Relaxed point defects in Sr8Bi3SbTe2 (P1)

Each is one defect in a periodic cell, named by the atoms that it adds and removes. Nearby atoms may have rearranged, and its site needn't be the most stable one. Unless it was free, the lattice is the bulk crystal's, which may come from another functional.

One Te vacancy (Bi15Sb5Sr40Te9), relaxed in r2SCAN+rVV10:
69
Lattice="11.5795 4.0934 7.0894 11.573 16.3807 14.1858 14.4779 -4.0855 21.2592" pbc="T T T"
Sr 7.619 4.664 6.084
Te 5.029 2.554 6.177
Sb 9.401 2.593 7.962
Sr 11.974 4.669 8.161
Bi 10.826 7.712 9.743
Sr 10.535 0.896 10.554
Sr 9.127 4.998 10.645
Bi 12.305 3.541 11.539
Bi 9.403 11.735 11.536
Sr 13.366 6.691 11.652
Te 13.771 10.25 12.429
Sr 10.447 8.71 13.171
Sr 14.627 4.094 14.187
Sr 11.702 12.263 14.18
Sr 16.185 12.299 14.231
Sr 10.439 4.077 14.255
Sb 12.3 6.687 15.051
Sr 14.882 8.767 15.232
Bi 12.321 2 15.989
Bi 18.091 10.211 15.987
Sr 12.037 -1.436 16.727
Sr 17.824 6.752 16.726
Sr 14.913 14.946 16.729
Bi 16.657 3.617 16.804
Bi 13.724 11.819 16.801
Sr 13.444 4.986 17.65
Sr 19.195 13.206 17.617
Sr 14.97 0.884 17.671
Sr 17.821 17.27 17.685
Bi 15.202 7.642 18.621
Sr 19.171 2.589 18.728
Sr 16.23 10.799 18.702
Te 13.793 -2.018 19.51
Te 19.582 6.179 19.524
Te 16.667 14.36 19.513
Sr 16.319 4.686 20.261
Sr 17.553 8.249 21.246
Sr 16.193 0.02 21.315
Sr 19.08 16.387 21.323
Sb 18.098 2.599 22.129
Sr 20.679 4.67 22.324
Sr 17.818 12.831 22.293
Bi 18.084 -2.071 23.062
Bi 20.977 14.276 23.061
Bi 19.542 7.725 23.89
Sr 20.743 10.837 23.867
Sr 19.219 0.899 24.735
Sr 23.625 13.174 24.771
Bi 20.99 3.55 25.711
Sr 22.065 6.696 25.823
Te 22.484 10.264 26.623
Te 25.308 6.65 27.444
Te 22.397 14.84 27.446
Sr 24.986 16.959 27.35
Sr 23.307 4.101 28.356
Sr 24.885 12.304 28.408
Sb 26.803 14.884 29.202
Sr 23.58 8.778 29.421
Bi 26.786 10.221 30.149
Sr 26.505 6.754 30.903
Sr 27.909 13.18 31.812
Sr 29.412 9.084 31.853
Bi 29.677 15.827 32.811
Sr 24.96 10.795 32.912
Sr 30.764 12.865 34.435
Te 28.178 10.746 34.531
Sr 31.984 16.382 35.465
Sb 32.564 10.805 36.293
Bi 34.011 15.912 38.085
